Relaxed structures from a DFT study of C on Ga's site at the perfect screw dislocation in GaAs (F-43m)

They can include metastable forms and reference structures, such as a clean host or a free molecule. Learned potentials proposed many of the starting structures, and made any amorphous part.

The defect in the dipole's cell (As288CGa287), relaxed in r2SCAN:
576
Lattice="21.2493 -19.6576 2.0034 20.655 19.6576 -2.0062 0 0 16.0337" pbc="T T T"
Ga 30.113 10.234 -0.986
As 13.838 9.351 -0.754
As 27.783 9.459 -0.78
Ga 13.837 6.896 -0.681
As 25.484 6.173 -0.588
Ga 16.153 10.182 -0.6
Ga 23.128 10.259 -0.583
As 16.148 12.637 -0.56
Ga 25.43 13.557 -0.606
As 18.515 6.126 -0.511
Ga 20.828 6.964 -0.5
As 20.812 9.421 -0.539
As 23.113 12.717 -0.515
Ga 18.457 13.477 -0.474
Ga 18.548 3.673 -0.366
As 18.432 15.931 -0.319
Ga 20.73 16.785 -0.295
Ga 40.7 0.401 0.023
As 20.643 19.235 -0.028
Ga 5.78 0.481 0.111
As 28.141 -0.487 0.227
Ga 33.685 0.372 0.198
As 25.701 -3.678 0.41
Ga 14.124 -2.951 0.382
As 5.682 2.921 0.385
Ga 35.956 3.62 0.437
Ga 28.036 -2.93 0.581
As 33.629 2.814 0.592
Ga 8 3.693 0.621
As 11.854 -3.877 0.692
As 8.006 6.159 0.735
As 30.406 -6.944 0.844
Ga 11.812 -6.294 0.769
Ga 31.287 6.929 0.864
C 29.907 -0.202 1.045
Ga 29.05 3.662 1.025
As 10.333 9.398 0.984
As 31.289 9.395 0.965
As 9.46 -6.967 1.111
As 28.966 6.134 1.126
Ga 10.328 6.938 1.063
Ga 32.717 -6.127 1.191
As 32.693 -3.634 1.243
Ga 12.664 10.176 1.207
As 12.728 2.786 1.33
Ga 26.622 10.276 1.264
As 26.615 12.739 1.349
As 15.017 6.094 1.369
Ga 24.315 6.99 1.42
As 17.323 9.38 1.421
As 24.3 9.45 1.402
Ga 14.979 13.447 1.438
Ga 7.037 -2.767 1.523
As 26.714 2.858 1.525
Ga 15.033 3.636 1.518
As 21.998 6.154 1.51
Ga 17.333 6.924 1.47
Ga 19.637 10.217 1.467
As 19.622 12.673 1.524
Ga 21.931 13.514 1.515
As 4.736 -3.639 1.579
Ga 35.026 -2.921 1.606
As 10.713 -0.564 1.661
As 19.719 2.853 1.675
Ga 22.025 3.697 1.651
As 21.894 15.968 1.681
Ga 12.948 0.371 1.919
As 34.982 -0.483 2.048
As 17.517 -0.448 2.023
As 24.387 -0.417 1.987
Ga 2.268 0.436 2.003
Ga 19.816 0.405 1.966
Ga 26.665 0.399 1.961
As 6.952 -0.332 2.095
Ga 37.271 0.387 2.057
As 19.99 -16.807 2.294
Ga 22.295 -15.957 2.307
As 22.195 -3.696 2.295
Ga 17.574 -2.901 2.276
Ga 24.498 -2.859 2.343
As 22.275 -13.503 2.445
As 19.92 -6.988 2.445
As 15.272 -3.749 2.403
As 37.163 2.827 2.391
Ga 4.525 3.727 2.407
Ga 17.616 -12.742 2.493
Ga 24.587 -12.669 2.518
As 17.616 -10.283 2.543
Ga 19.928 -9.446 2.494
Ga 15.278 -6.205 2.538
Ga 22.23 -6.15 2.451
As 15.302 -13.574 2.59
As 24.587 -10.212 2.55
As 26.908 -6.924 2.616
Ga 10.61 -2.911 2.611
Ga 26.901 -9.375 2.685
As 29.288 -3.69 2.666
As 9.174 3.011 2.724
Ga 32.477 3.629 2.717
Ga 12.961 -9.483 2.751
As 12.967 -7.029 2.769
Ga 29.246 -6.141 2.815
As 32.466 6.097 2.82
Ga 29.944 0.534 2.934
Ga 30.114 10.238 3.015
Ga 9.071 0.606 3.07
As 30.126 2.948 3.103
As 11.522 6.106 3.137
As 33.916 -7.029 3.195
Ga 8.288 -6.099 3.178
Ga 11.524 3.64 3.231
Ga 27.811 6.956 3.18
As 27.793 9.427 3.221
Ga 31.6 -2.923 3.33
Ga 13.841 6.916 3.334
As 13.831 9.376 3.264
As 8.311 -3.628 3.358
As 25.485 6.165 3.406
Ga 16.151 10.187 3.412
Ga 23.123 10.25 3.423
Ga 25.424 13.548 3.394
Ga 25.52 3.704 3.511
As 18.506 6.115 3.498
Ga 20.821 6.955 3.506
As 20.807 9.413 3.469
As 16.142 12.642 3.455
As 23.109 12.708 3.492
Ga 18.452 13.481 3.539
As 36.219 -3.759 3.587
Ga 3.539 -2.833 3.645
As 16.222 2.815 3.584
Ga 18.535 3.658 3.645
Ga 38.518 -2.907 3.708
As 23.204 2.881 3.666
As 18.422 15.936 3.699
Ga 20.721 16.789 3.722
As 38.477 -0.457 3.995
As 3.377 -0.394 3.992
As 20.974 -0.425 3.995
As 27.884 -0.371 3.98
Ga 16.274 0.375 3.968
Ga 23.256 0.433 3.962
Ga 40.758 0.402 4.023
As 20.639 19.238 4.016
As 13.945 -0.479 4.07
Ga 5.646 0.438 4.076
Ga 33.918 0.37 4.125
As 23.471 -16.773 4.288
Ga 18.817 -15.993 4.332
As 18.735 -3.726 4.295
Ga 21.034 -2.875 4.268
As 31.683 -0.587 4.294
Ga 18.757 -6.181 4.442
As 25.69 -3.659 4.403
Ga 14.078 -2.925 4.389
As 5.703 2.906 4.396
As 18.797 -13.538 4.476
As 25.756 -13.478 4.529
Ga 21.108 -12.698 4.459
As 21.1 -10.242 4.501
Ga 23.414 -9.406 4.538
As 16.449 -7.021 4.529
As 23.406 -6.949 4.48
Ga 27.999 -2.809 4.484
Ga 35.98 3.635 4.459
Ga 14.133 -12.765 4.638
Ga 16.45 -9.478 4.564
Ga 25.721 -6.115 4.573
As 33.675 2.792 4.635
Ga 28.07 -12.662 4.702
As 14.139 -10.311 4.708
As 28.073 -10.212 4.711
As 11.744 -3.661 4.676
Ga 7.993 3.829 4.683
Ga 11.757 -6.148 4.768
As 7.984 6.25 4.76
Ga 30.403 -9.442 4.947
As 30.416 -6.995 4.872
Ga 31.287 6.936 4.881
As 10.339 9.401 5.002
As 31.286 9.399 4.969
As 9.45 -6.952 5.123
Ga 10.332 6.947 5.075
Ga 32.766 -6.307 5.203
Ga 28.97 3.671 5.221
As 28.968 6.14 5.165
As 32.808 -3.894 5.263
Ga 12.666 10.175 5.253
Ga 26.616 10.27 5.253
As 12.724 2.737 5.372
As 15.012 6.079 5.382
Ga 24.313 6.98 5.422
As 17.32 9.377 5.432
As 24.299 9.44 5.404
As 26.603 12.729 5.352
Ga 7.054 -2.809 5.499
Ga 15.033 3.613 5.54
As 21.997 6.152 5.514
Ga 17.33 6.917 5.482
Ga 19.636 10.215 5.477
As 19.622 12.674 5.535
Ga 14.978 13.443 5.462
Ga 21.935 13.518 5.523
As 4.739 -3.655 5.582
Ga 35.071 -2.965 5.611
As 26.649 2.913 5.553
Ga 9.036 0.553 5.678
As 19.722 2.852 5.679
Ga 22.029 3.697 5.652
As 21.898 15.975 5.69
Ga 19.793 0.402 5.947
Ga 26.705 0.481 5.913
As 17.509 -0.457 5.973
As 35.133 -0.52 6
As 6.823 -0.389 6.03
As 24.415 -0.389 5.996
Ga 12.862 0.332 6.137
Ga 2.274 0.438 6.058
Ga 37.371 0.373 6.051
As 20.002 -16.807 6.3
Ga 22.302 -15.96 6.312
As 22.204 -3.686 6.306
Ga 17.56 -2.907 6.272
Ga 24.507 -2.833 6.346
As 15.261 -3.757 6.385
As 37.189 2.81 6.394
Ga 4.524 3.728 6.391
As 22.282 -13.505 6.453
Ga 17.624 -12.733 6.504
Ga 24.592 -12.667 6.528
Ga 19.931 -9.439 6.506
As 19.923 -6.982 6.458
Ga 15.274 -6.212 6.534
Ga 22.234 -6.142 6.461
As 15.312 -13.565 6.609
As 17.619 -10.275 6.557
As 24.584 -10.213 6.557
As 26.896 -6.939 6.614
As 29.218 -3.671 6.602
Ga 12.957 -9.481 6.727
Ga 26.903 -9.395 6.686
As 12.957 -7.025 6.716
As 9.168 2.868 6.658
Ga 29.217 -6.126 6.791
Ga 10.611 -3.013 6.824
Ga 32.435 3.64 6.754
As 32.459 6.107 6.832
As 31.625 -0.595 6.863
Ga 30.11 10.235 7.026
Ga 31.561 -3.021 7.136
As 10.703 -0.587 7.084
As 11.508 6.1 7.143
Ga 8.269 -6.109 7.195
As 30.112 2.883 7.22
Ga 11.48 3.638 7.209
Ga 27.786 7.01 7.186
As 27.781 9.46 7.222
As 33.914 -7.036 7.269
Ga 13.837 6.898 7.346
As 13.835 9.355 7.283
As 8.271 -3.651 7.396
As 25.475 6.183 7.423
Ga 16.151 10.185 7.426
Ga 23.131 10.254 7.428
Ga 25.431 13.555 7.402
As 18.519 6.123 7.509
Ga 20.833 6.959 7.517
As 20.815 9.417 7.478
As 16.139 12.641 7.476
As 23.115 12.714 7.499
As 36.212 -3.766 7.626
Ga 3.548 -2.825 7.649
As 16.254 2.819 7.604
Ga 25.496 3.729 7.57
Ga 18.449 13.48 7.551
Ga 38.505 -2.909 7.732
As 23.189 2.887 7.681
Ga 18.556 3.67 7.657
As 18.412 15.934 7.716
Ga 20.713 16.785 7.732
Ga 33.776 0.314 7.902
As 3.468 -0.382 8.019
As 20.937 -0.419 8
As 27.761 -0.401 7.969
Ga 16.449 0.383 7.982
Ga 23.228 0.438 7.957
As 20.617 19.233 8.023
As 14.202 -0.499 8.064
As 38.439 -0.464 8.053
Ga 40.716 0.399 8.058
Ga 5.775 0.482 8.135
Ga 29.963 0.593 8.214
As 23.467 -16.768 8.303
Ga 18.83 -15.991 8.341
As 18.722 -3.718 8.301
Ga 21.024 -2.869 8.271
As 25.688 -3.664 8.402
Ga 14.127 -2.95 8.402
As 5.681 2.922 8.405
Ga 35.964 3.604 8.447
As 18.803 -13.538 8.482
As 25.759 -13.474 8.542
Ga 21.111 -12.698 8.465
As 21.103 -10.243 8.508
Ga 23.415 -9.406 8.547
As 16.438 -7.011 8.539
As 23.405 -6.951 8.487
Ga 18.749 -6.174 8.451
Ga 28 -2.823 8.497
Ga 14.127 -12.745 8.649
Ga 16.443 -9.47 8.574
Ga 25.718 -6.116 8.576
As 33.658 2.735 8.606
Ga 7.999 3.695 8.64
Ga 28.067 -12.636 8.746
As 14.123 -10.28 8.716
As 28.072 -10.188 8.735
As 11.856 -3.877 8.709
Ga 11.812 -6.293 8.786
As 8.006 6.161 8.754
As 30.398 -6.956 8.861
Ga 31.295 6.962 8.901
Ga 30.404 -9.416 8.952
As 10.332 9.404 9.004
As 31.295 9.421 8.982
As 9.46 -6.966 9.124
Ga 10.327 6.942 9.083
Ga 32.706 -6.152 9.207
Ga 28.972 3.841 9.217
As 28.946 6.264 9.173
Ga 12.654 10.204 9.238
As 32.695 -3.686 9.259
As 12.732 2.787 9.35
Ga 26.62 10.288 9.27
As 15.021 6.095 9.391
Ga 24.316 6.998 9.441
As 17.326 9.381 9.442
As 24.303 9.455 9.417
As 26.617 12.748 9.358
Ga 7.038 -2.767 9.538
Ga 15.037 3.636 9.539
As 22.004 6.153 9.531
Ga 17.337 6.924 9.489
Ga 19.64 10.217 9.485
As 19.622 12.673 9.543
Ga 14.956 13.475 9.464
Ga 21.933 13.512 9.531
As 4.737 -3.641 9.594
Ga 35.011 -2.914 9.61
As 26.681 2.916 9.559
As 10.717 -0.563 9.678
As 19.732 2.852 9.701
Ga 22.039 3.695 9.68
As 21.891 15.966 9.698
Ga 12.953 0.372 9.939
Ga 26.621 0.456 9.929
As 34.854 -0.483 9.977
As 24.359 -0.393 10.01
Ga 2.249 0.434 10.038
Ga 19.839 0.407 10.015
Ga 37.173 0.364 10.047
As 17.535 -0.444 10.057
As 6.953 -0.332 10.114
As 19.997 -16.808 10.316
Ga 22.299 -15.955 10.327
As 22.196 -3.689 10.307
Ga 17.582 -2.898 10.3
Ga 24.496 -2.836 10.343
As 15.279 -3.743 10.423
As 37.15 2.81 10.407
Ga 4.523 3.728 10.426
As 22.277 -13.5 10.464
Ga 17.617 -12.745 10.508
Ga 24.588 -12.664 10.536
Ga 19.928 -9.444 10.511
As 19.921 -6.986 10.461
Ga 22.23 -6.143 10.466
As 15.304 -13.585 10.604
As 17.616 -10.284 10.56
As 24.587 -10.207 10.567
As 26.903 -6.911 10.623
Ga 15.283 -6.199 10.557
As 29.255 -3.631 10.602
Ga 10.613 -2.909 10.628
Ga 26.9 -9.365 10.699
Ga 30.146 0.6 10.736
As 9.175 3.013 10.741
Ga 32.469 3.642 10.733
Ga 12.968 -9.47 10.771
As 12.972 -7.019 10.787
Ga 29.226 -6.089 10.797
As 32.481 6.112 10.834
Ga 30.12 10.258 11.038
Ga 9.074 0.608 11.084
As 33.89 -6.994 11.239
Ga 8.291 -6.095 11.193
Ga 31.548 -2.781 11.233
As 30.13 3.012 11.157
Ga 11.524 3.643 11.247
As 11.523 6.111 11.153
Ga 27.789 7.042 11.226
As 27.785 9.49 11.247
As 13.829 9.387 11.281
As 8.315 -3.625 11.373
As 25.485 6.195 11.438
Ga 13.84 6.925 11.35
Ga 16.15 10.198 11.427
Ga 23.127 10.251 11.442
Ga 25.428 13.547 11.41
As 18.511 6.115 11.516
Ga 20.825 6.956 11.525
As 20.812 9.413 11.486
As 16.136 12.654 11.468
As 23.113 12.708 11.507
As 36.163 -3.728 11.63
As 16.227 2.815 11.602
Ga 25.529 3.737 11.562
Ga 18.448 13.488 11.554
Ga 38.469 -2.897 11.736
Ga 3.538 -2.837 11.66
As 23.225 2.89 11.706
Ga 18.541 3.659 11.665
As 18.409 15.944 11.709
Ga 20.712 16.789 11.735
As 27.996 -0.304 11.854
As 38.347 -0.451 12.038
As 3.377 -0.397 12.012
As 21.039 -0.408 12.05
Ga 16.28 0.377 11.991
Ga 23.347 0.446 12.042
As 20.615 19.238 12.018
As 13.949 -0.475 12.089
Ga 33.702 0.308 12.107
Ga 5.646 0.439 12.093
Ga 40.664 0.394 12.057
As 23.466 -16.773 12.311
Ga 18.803 -16.003 12.347
As 18.756 -3.715 12.317
Ga 21.061 -2.862 12.295
As 31.491 -0.604 12.283
As 25.691 -3.636 12.401
Ga 14.084 -2.92 12.408
Ga 27.98 -2.737 12.424
As 5.704 2.907 12.413
As 18.792 -13.544 12.492
As 25.756 -13.475 12.547
Ga 21.103 -12.7 12.476
As 21.101 -10.241 12.517
As 16.46 -7.012 12.546
As 23.41 -6.94 12.494
Ga 18.768 -6.172 12.462
Ga 35.941 3.617 12.467
Ga 16.458 -9.47 12.581
Ga 23.415 -9.4 12.554
Ga 25.725 -6.096 12.582
As 33.649 2.762 12.637
Ga 14.143 -12.756 12.652
Ga 28.07 -12.654 12.718
As 14.149 -10.302 12.724
As 28.074 -10.201 12.725
As 11.748 -3.653 12.694
Ga 7.993 3.833 12.698
Ga 11.763 -6.138 12.786
As 7.985 6.255 12.775
As 30.404 -6.955 12.865
Ga 31.308 6.963 12.904
Ga 30.399 -9.411 12.954
As 10.336 9.417 13.008
As 31.3 9.422 12.985
As 9.454 -6.936 13.142
Ga 10.332 6.959 13.086
Ga 32.73 -6.198 13.235
As 28.975 6.232 13.175
As 32.72 -3.759 13.261
Ga 29.058 3.795 13.292
Ga 12.659 10.202 13.261
Ga 26.612 10.286 13.292
As 12.723 2.738 13.385
As 15.013 6.078 13.392
As 17.323 9.379 13.442
As 24.298 9.448 13.43
As 26.602 12.74 13.378
Ga 7.058 -2.809 13.513
As 21.997 6.157 13.537
Ga 17.33 6.919 13.495
Ga 24.313 6.989 13.455
Ga 19.638 10.217 13.49
As 19.626 12.676 13.543
Ga 14.972 13.461 13.472
Ga 21.939 13.518 13.536
As 4.744 -3.656 13.595
As 26.729 2.982 13.582
Ga 15.031 3.613 13.552
Ga 34.993 -2.906 13.664
Ga 9.037 0.555 13.691
As 19.726 2.854 13.7
Ga 22.032 3.703 13.677
As 21.904 15.975 13.696
Ga 27.017 0.557 13.906
As 17.522 -0.453 13.993
As 6.828 -0.389 14.042
Ga 19.811 0.404 13.974
As 34.875 -0.472 14.11
As 24.641 -0.347 14.08
Ga 2.259 0.436 14.067
Ga 37.182 0.358 14.115
Ga 12.855 0.333 14.151
As 19.978 -16.812 14.321
Ga 22.286 -15.968 14.331
As 22.246 -3.662 14.33
Ga 17.571 -2.902 14.29
As 15.27 -3.75 14.402
Ga 24.562 -2.803 14.374
As 37.148 2.81 14.416
Ga 4.521 3.727 14.406
As 22.275 -13.511 14.47
Ga 17.617 -12.737 14.519
Ga 24.587 -12.67 14.545
Ga 19.935 -9.434 14.522
As 19.937 -6.972 14.476
Ga 22.251 -6.126 14.479
As 15.307 -13.575 14.623
As 17.623 -10.275 14.574
As 24.582 -10.214 14.573
As 26.892 -6.936 14.627
Ga 15.283 -6.205 14.551
As 29.133 -3.663 14.597
Ga 12.969 -9.467 14.743
Ga 26.901 -9.394 14.701
As 12.966 -7.013 14.733
As 9.168 2.869 14.672
Ga 32.35 3.619 14.72
Ga 29.213 -6.125 14.801
Ga 10.61 -3.011 14.841
As 32.47 6.095 14.843
Ga 31.407 -2.922 15.129
As 10.698 -0.585 15.1
As 30.146 2.624 15.062
Ga 8.27 -6.105 15.216
Ga 11.478 3.641 15.221
As 11.507 6.103 15.154
Ga 27.798 7.007 15.224
As 33.903 -7 15.272
As 8.271 -3.647 15.414
As 36.199 -3.745 15.633
As 16.247 2.82 15.615
Ga 25.51 3.709 15.588
Ga 38.498 -2.902 15.747
Ga 3.554 -2.827 15.661
As 23.197 2.887 15.699
As 31.341 -0.573 16.002
As 38.414 -0.455 16.047
As 3.474 -0.383 16.02
As 20.979 -0.413 16.011
Ga 16.437 0.384 15.989
Ga 23.29 0.437 15.964
As 14.193 -0.499 16.074
As 23.462 -16.77 16.318
As 18.734 -3.712 16.317
Ga 21.039 -2.864 16.287
Ga 18.8 -16.003 16.359
As 18.792 -13.545 16.5
Ga 21.103 -12.705 16.481
As 21.101 -10.247 16.525
As 23.408 -6.955 16.508
Ga 18.756 -6.17 16.467
As 25.759 -13.475 16.557
Ga 16.446 -9.467 16.59
Ga 23.414 -9.411 16.564
As 16.444 -7.007 16.555
Ga 25.724 -6.132 16.6
Ga 14.125 -12.744 16.66
As 14.128 -10.278 16.731
Ga 28.068 -12.634 16.761
As 28.075 -10.185 16.75
Ga 30.41 -9.409 16.965
